Relaxed crystal structures

LiHSe (Ama2), relaxed in r2SCAN+rVV10:
{"group": "Ama2", "cell": {"a": 6.327, "b": 5.919, "c": 5.738}, "sites": [["Li", "4a", 0, 0, 0], ["Se", "4b", 0.25, 0.2384, 0.2636], ["H", "4b", 0.25, 0.0709, 0.4522]]}

LiHSe (P4/nmm), relaxed in r2SCAN+rVV10:
{"group": "P4/nmm", "origin": 2, "cell": {"a": 4.739, "c": 4.854}, "sites": [["Li", "2a", 0.75, 0.25, 0], ["Se", "2c", 0.25, 0.25, 0.2165], ["H", "2c", 0.25, 0.25, 0.5173]]}

K2Li4S3 (I4/mmm), relaxed in r2SCAN+rVV10:
{"group": "I4/mmm", "cell": {"a": 4.173, "c": 19.787}, "sites": [["S", "2a", 0, 0, 0], ["Li", "8g", 0, 0.5, 0.0695], ["K", "4e", 0, 0, 0.1951], ["S", "4e", 0, 0, 0.361]]}

KLi3S2 (P4/nmm), relaxed in r2SCAN+rVV10:
{"group": "P4/nmm", "origin": 2, "cell": {"a": 4.131, "c": 12.755}, "sites": [["Li", "2a", 0.75, 0.25, 0], ["Li", "4f", 0.75, 0.25, 0.218], ["S", "2c", 0.25, 0.25, 0.1097], ["S", "2c", 0.25, 0.25, 0.6735], ["K", "2c", 0.25, 0.25, 0.4149]]}

LiHS (Pmc21), relaxed in r2SCAN+rVV10:
{"group": "Pmc2_1", "cell": {"a": 6.073, "b": 3.9, "c": 7.797}, "sites": [["Li", "4c", 0.2499, 0.0018, 0], ["S", "2a", 0, 0.0349, 0.2511], ["H", "2a", 0, 0.3799, 0.2518], ["S", "2b", 0.5, 0.5025, 0.0151], ["H", "2b", 0.5, 0.4967, 0.1877]]}

Li2H2SeS (Pma2), relaxed in r2SCAN+rVV10:
{"group": "Pma2", "cell": {"a": 6.194, "b": 5.754, "c": 5.596}, "sites": [["Li", "2a", 0, 0, 0.02], ["Li", "2b", 0, 0.5, 0.4796], ["S", "2c", 0.25, 0.2354, 0.2677], ["H", "2c", 0.25, 0.0886, 0.455], ["Se", "2c", 0.25, 0.7398, 0.7618], ["H", "2c", 0.25, 0.5533, 0.9404]]}

KLi3S2 (P-3m1), relaxed in r2SCAN+rVV10:
{"group": "P-3m1", "cell": {"a": 4.117, "c": 7.327}, "sites": [["K", "1a", 0, 0, 0], ["S", "2d", "1/3", "2/3", 0.3016], ["Li", "2d", "1/3", "2/3", 0.6428], ["Li", "1b", 0, 0, 0.5]]}

KLi3S2 (Pmn21), relaxed in r2SCAN+rVV10:
{"group": "Pmn2_1", "cell": {"a": 4.004, "b": 7.554, "c": 7.037}, "sites": [["S", "2a", 0, 0.0551, 0.11], ["S", "2a", 0, 0.6027, 0.3128], ["Li", "2a", 0, 0.9065, 0.4302], ["Li", "2a", 0, 0.3814, 0.0369], ["K", "2a", 0, 0.7212, 0.8568], ["Li", "2a", 0, 0.1895, 0.7314]]}

RbLi3S2 (P-3m1), relaxed in r2SCAN+rVV10:
{"group": "P-3m1", "cell": {"a": 4.142, "c": 7.667}, "sites": [["Rb", "1a", 0, 0, 0], ["S", "2d", "1/3", "2/3", 0.311], ["Li", "2d", "1/3", "2/3", 0.6353], ["Li", "1b", 0, 0, 0.5]]}
